Relaxed structures from a DFT study of HfI4 adsorbed on amorphous SiO2 with 2.1 OSiMe3 and 2.1 OH per nm²

They can include metastable forms and reference structures, such as a clean host or a free molecule. Learned potentials proposed many of the starting structures, and made any amorphous part.

A slab (C9H36HfI4O60Si32), relaxed in r2SCAN+rVV10 with the first 34 atoms held:
142
Lattice="12.0481 0 0 -0.1842 12.0409 0 0 0 35" pbc="T T F"
H 6.495 8.504 5
H 1.397 2.37 5.221
H 5.891 4.253 5.189
H 11.44 11.547 5.236
O 0.269 11.591 5.618
O 0.771 2.226 5.933
O 8.161 3.645 6.092
H 10.633 4.226 6.212
Si 6.606 3.958 6.436
Si 6.571 8.685 6.449
Si 0.771 0.764 6.654
O 7.192 10.182 6.744
H 2.94 4.14 6.884
Si 9.444 3.98 7.027
O 5.941 2.668 7.147
O 7.549 7.546 7.092
O 5.076 8.57 7.086
O 2.237 0.405 7.21
O 6.488 5.182 7.481
O 9.145 0.083 7.704
O 11.695 0.874 7.784
O 9.067 5.368 7.81
O 3.884 10.753 7.875
O 9.703 2.679 7.951
Si 7.654 6.183 7.968
Si 7.948 10.878 8
Si 3.326 0.06 8.346
Si 10.2 1.178 8.301
Si 4.285 9.267 8.312
O 8.806 9.659 8.647
O 2.967 8.441 8.835
O 6.863 11.426 9.101
O 5.329 9.28 9.562
O 2.308 11.819 9.685
Si 3.021 4.298 8.323
O 3.046 5.895 8.425
O 4.477 1.163 8.663
Si 5.366 2.518 8.67
O 4.386 3.747 8.989
O 1.81 3.599 9.142
Si 2.845 7.009 9.546
O 7.343 6.412 9.551
O 6.53 2.648 9.815
O 10.322 1.084 9.907
O 1.378 6.749 10.19
Si 9.183 9.481 10.221
O 11.738 3.242 10.524
O 10.669 10.007 10.485
O 4.119 7.022 10.564
Si 1.304 3.311 10.657
Si 7.097 11.505 10.698
O 9.059 3.187 10.761
O 8.981 7.976 10.761
Si 10.46 2.351 10.921
Si 4.938 8.394 10.906
Si 7.618 2.469 11.007
Si 7.636 7.09 10.983
Si 1.989 0.294 11.127
O 7.917 0.886 11.073
O 8.174 10.386 11.102
O 1.973 1.926 11.209
O 0.29 11.846 11.318
O 6.387 8.002 11.495
O 1.668 4.581 11.62
Si 1.116 6.118 11.668
O 5.826 11.318 11.678
O 3.95 9.262 11.831
Si 11.412 10.62 11.78
O 7.888 6.079 12.232
O 11.64 6.148 12.238
O 0.238 9.394 12.341
O 2.693 11.597 12.266
O 10.721 1.851 12.429
O 7.203 2.852 12.538
O 1.884 7.199 12.609
Si 3.326 10.257 12.942
O 10.358 11.255 12.857
Si 1.124 8.452 13.322
Si 5.902 11.321 13.32
Si 10.325 0.713 13.506
H 8.014 10.649 13.628
O 6.205 0.792 13.84
O 8.746 0.942 13.796
Si 7.409 1.867 13.828
Si 11.292 6.428 13.828
Si 8.169 6.451 13.786
O 7.119 10.345 13.833
O 9.722 6.773 13.943
O 2.276 9.441 13.869
O 4.531 10.735 13.89
H 7.223 8.644 14.107
I 4.423 5.8 14.183
O 0.071 7.755 14.333
O 7.263 7.696 14.378
O 11.701 5.151 14.675
H 1.655 11.929 14.661
O 11.166 0.855 14.854
H 7.544 4.417 14.917
O 7.611 5.404 14.914
H 10.873 9.782 15.056
O 7.361 2.744 15.186
H 1.169 2.628 15.26
H 2.398 3.9 15.345
C 1.441 11.842 15.728
C 1.554 3.447 15.872
C 10.803 10.288 16.019
H 4.778 1.041 16.104
H 1.87 10.902 16.079
H 7.118 11.649 16.137
Si 11.659 11.939 16.059
H 2.148 0.619 16.227
Si 0.228 4.704 16.183
Hf 6.131 6.796 16.167
H 4.605 2.787 16.333
H 9.742 10.39 16.267
H 10.432 3.112 16.518
H 1.733 6.643 16.534
H 8.805 0.434 16.58
C 5.089 1.889 16.718
Si 6.94 2.04 16.706
I 4.942 9.153 16.724
C 7.738 0.36 16.795
H 1.938 3.031 16.807
H 11.237 9.614 16.763
C 10.799 3.995 17.047
H 9.999 4.739 17.069
C 0.882 6.204 17.062
H 0.11 6.969 17.17
I 8.454 7.293 17.626
C 11.583 0.685 17.721
H 4.724 1.726 17.735
H 0.063 1.634 17.803
H 7.749 4.137 17.834
H 7.453 12.024 17.818
H 10.534 0.852 17.971
C 7.689 3.071 18.05
H 11.007 3.711 18.081
I 4.88 5.368 18.122
H 1.227 5.932 18.063
H 8.699 2.718 18.263
H 11.996 0.01 18.477
H 7.095 2.965 18.96

A slab (C9H36HfI4O60Si32), relaxed in r2SCAN+rVV10 with the first 34 atoms held:
142
Lattice="12.0481 0 0 -0.1842 12.0409 0 0 0 35" pbc="T T F"
H 6.495 8.504 5
H 1.397 2.37 5.221
H 5.891 4.253 5.189
H 11.44 11.547 5.236
O 0.269 11.591 5.618
O 0.771 2.226 5.933
O 8.161 3.645 6.092
H 10.633 4.226 6.212
Si 6.606 3.958 6.436
Si 6.571 8.685 6.449
Si 0.771 0.764 6.654
O 7.192 10.182 6.744
H 2.94 4.14 6.884
Si 9.444 3.98 7.027
O 5.941 2.668 7.147
O 7.549 7.546 7.092
O 5.076 8.57 7.086
O 2.237 0.405 7.21
O 6.488 5.182 7.481
O 9.145 0.083 7.704
O 11.695 0.874 7.784
O 9.067 5.368 7.81
O 3.884 10.753 7.875
O 9.703 2.679 7.951
Si 7.654 6.183 7.968
Si 7.948 10.878 8
Si 3.326 0.06 8.346
Si 10.2 1.178 8.301
Si 4.285 9.267 8.312
O 8.806 9.659 8.647
O 2.967 8.441 8.835
O 6.863 11.426 9.101
O 5.329 9.28 9.562
O 2.308 11.819 9.685
Si 3.017 4.297 8.331
O 3.018 5.894 8.452
O 4.471 1.163 8.66
Si 5.363 2.513 8.663
O 4.387 3.746 8.991
O 1.811 3.598 9.16
O 7.327 6.43 9.534
Si 2.849 7.017 9.57
O 6.542 2.606 9.786
O 10.342 1.095 9.908
Si 9.205 9.476 10.213
O 1.405 6.775 10.27
O 10.677 10.036 10.498
O 11.742 3.262 10.557
O 4.139 7.02 10.57
Si 1.31 3.317 10.679
O 9.014 7.966 10.717
Si 7.102 11.478 10.699
O 9.045 3.168 10.771
Si 10.46 2.36 10.93
Si 4.966 8.391 10.906
Si 7.611 2.433 10.992
Si 7.67 7.082 10.968
Si 2.013 0.291 11.142
O 7.934 0.851 11.089
O 8.178 10.356 11.102
O 1.978 1.925 11.221
O 0.328 11.824 11.395
O 6.412 7.992 11.493
O 1.705 4.58 11.65
Si 1.168 6.125 11.747
O 5.843 11.254 11.684
O 3.96 9.241 11.841
Si 11.385 10.635 11.824
O 7.964 6.038 12.151
O 2.776 11.626 12.262
O 10.718 1.858 12.435
O 11.712 6.136 12.355
O 0.177 9.38 12.399
O 7.096 2.799 12.484
O 1.943 7.212 12.693
O 10.284 11.298 12.848
Si 3.368 10.268 12.94
H 8.002 10.306 13.332
Si 5.959 11.22 13.328
H 4.795 4.213 13.362
Si 1.136 8.48 13.355
Si 10.283 0.756 13.53
Si 8.278 6.361 13.734
O 6.238 0.69 13.836
Si 7.313 1.886 13.829
O 9.734 7.088 13.807
O 7.167 10.245 13.816
O 8.755 1.15 13.941
Si 11.244 6.543 13.887
O 2.269 9.512 13.864
O 4.582 10.649 13.926
H 7.078 8.255 14.119
H 5.414 5.554 14.34
C 4.813 4.643 14.367
O 7.157 7.328 14.384
O 0.14 7.788 14.421
H 3.788 4.938 14.61
O 8.438 5.014 14.575
H 3.864 1.677 14.749
H 7.778 4.321 14.727
O 11.203 0.816 14.838
O 11.451 5.295 14.857
O 6.936 2.838 15.076
H 10.717 9.674 15.17
H 1.456 11.112 15.498
Si 5.425 3.401 15.611
C 4.206 2.005 15.733
H 9.256 10.484 15.749
H 0.87 2.915 15.941
C 10.313 10.303 15.964
H 1.923 4.305 16.234
Si 11.25 11.897 16.189
H 4.6 1.133 16.256
H 3.334 2.363 16.286
C 1.028 11.613 16.367
H 1.745 0.516 16.505
H 9.798 3.258 16.465
Si 11.608 4.936 16.471
I 4.136 7.962 16.515
C 1.022 3.79 16.578
H 10.354 9.722 16.89
H 9.209 4.824 17.004
C 10.047 4.131 17.072
H 0.847 6.957 17.126
H 6.498 4.982 17.16
H 11.163 7.259 17.21
H 1.233 10.985 17.239
C 5.784 4.162 17.262
C 11.938 6.514 17.408
I 6.621 11.471 17.429
H 9.74 1.037 17.569
H 1.204 3.445 17.6
C 10.788 0.755 17.682
H 4.875 4.568 17.713
H 11.361 1.662 17.882
H 6.207 3.428 17.952
H 10.147 3.808 18.111
Hf 5.904 9.018 18.192
I 8.099 7.521 18.323
H -0.094 6.33 18.486
H 10.865 0.108 18.56
I 4.801 9.161 20.613

A slab (C9H36O60Si32), relaxed in r2SCAN+rVV10 with the first 34 atoms held:
137
Lattice="12.0481 0 0 -0.1842 12.0409 0 0 0 31" pbc="T T F"
H 6.495 8.504 5
H 1.397 2.37 5.221
H 5.891 4.253 5.189
H 11.44 11.547 5.236
O 0.269 11.591 5.618
O 0.771 2.226 5.933
O 8.161 3.645 6.092
H 10.633 4.226 6.212
Si 6.606 3.958 6.436
Si 6.571 8.685 6.449
Si 0.771 0.764 6.654
O 7.192 10.182 6.744
H 2.94 4.14 6.884
Si 9.444 3.98 7.027
O 5.941 2.668 7.147
O 7.549 7.546 7.092
O 5.076 8.57 7.086
O 2.237 0.405 7.21
O 6.488 5.182 7.481
O 9.145 0.083 7.704
O 11.695 0.874 7.784
O 9.067 5.368 7.81
O 3.884 10.753 7.875
O 9.703 2.679 7.951
Si 7.654 6.183 7.968
Si 7.948 10.878 8
Si 3.326 0.06 8.346
Si 10.2 1.178 8.301
Si 4.285 9.267 8.312
O 8.806 9.659 8.647
O 2.967 8.441 8.835
O 6.863 11.426 9.101
O 5.329 9.28 9.562
O 2.308 11.819 9.685
Si 3.015 4.296 8.332
O 3.022 5.893 8.454
O 4.473 1.162 8.66
Si 5.365 2.513 8.666
O 4.384 3.743 8.991
O 1.805 3.604 9.163
O 7.319 6.439 9.529
Si 2.856 7.018 9.57
O 6.537 2.612 9.799
O 10.338 1.093 9.907
Si 9.203 9.472 10.21
O 1.414 6.781 10.275
O 10.684 10.02 10.468
O 11.738 3.254 10.568
O 4.144 7.023 10.572
Si 1.306 3.317 10.681
O 9.011 7.963 10.721
Si 7.102 11.477 10.701
O 9.043 3.163 10.794
Si 10.457 2.349 10.938
Si 4.968 8.394 10.91
Si 7.606 2.429 11.007
Si 7.668 7.078 10.966
Si 2.011 0.294 11.138
O 7.937 0.849 11.079
O 8.178 10.352 11.103
O 1.982 1.928 11.221
O 0.32 11.835 11.364
O 6.412 7.985 11.505
O 1.694 4.579 11.654
Si 1.167 6.127 11.746
O 5.848 11.266 11.699
O 3.963 9.244 11.846
Si 11.41 10.617 11.782
O 7.967 6.004 12.119
O 11.7 6.164 12.323
O 0.245 9.376 12.32
O 2.76 11.62 12.264
O 10.721 1.823 12.435
O 7.095 2.769 12.51
O 1.943 7.193 12.714
O 10.31 11.244 12.822
Si 3.359 10.268 12.945
Si 1.143 8.485 13.338
H 7.961 10.249 13.331
Si 5.948 11.222 13.345
Si 10.286 0.694 13.502
Si 8.309 6.236 13.708
Si 7.335 1.842 13.84
H 4.275 3.427 13.802
O 9.716 7.054 13.798
O 7.14 10.236 13.839
O 6.211 0.69 13.882
O 8.746 1.046 13.889
Si 11.246 6.564 13.86
O 2.269 9.507 13.877
O 4.565 10.656 13.934
H 5.25 4.895 13.964
H 6.985 7.997 14.22
O 8.6 4.849 14.441
O 7.133 7.07 14.445
O 0.094 7.845 14.384
C 4.661 4.158 14.517
H 7.949 4.188 14.724
O 11.184 0.746 14.825
O 11.536 5.328 14.823
H 3.806 4.689 14.944
O 7.093 2.778 15.133
H 10.525 9.673 15.223
H 0.471 2.631 15.709
H 1.878 3.687 15.805
H 9.066 10.513 15.765
H 1.275 10.949 15.765
H 4.456 1.204 15.896
Si 5.675 3.358 15.857
C 10.114 10.312 16.007
Si 11.08 11.888 16.232
C 0.937 3.426 16.294
Si 11.865 4.907 16.391
H 1.581 0.444 16.626
C 4.786 1.929 16.642
H 6.73 5.453 16.632
C 0.83 11.554 16.558
H 9.723 3.725 16.734
H 1.612 6.588 16.725
H 10.125 9.734 16.936
C 6.249 4.597 17.112
H 3.903 2.285 17.179
C 10.257 4.529 17.243
H 9.607 5.408 17.234
C 0.681 6.328 17.234
H 9.469 1.127 17.346
H 1.173 3.03 17.285
H 0.056 7.223 17.251
H 5.425 1.409 17.36
H 0.961 11.011 17.497
C 10.498 0.853 17.596
H 5.401 4.976 17.688
H 11.051 1.774 17.783
H 6.96 4.153 17.812
H 10.414 4.235 18.284
H 0.925 6.07 18.268
H 10.472 0.28 18.526
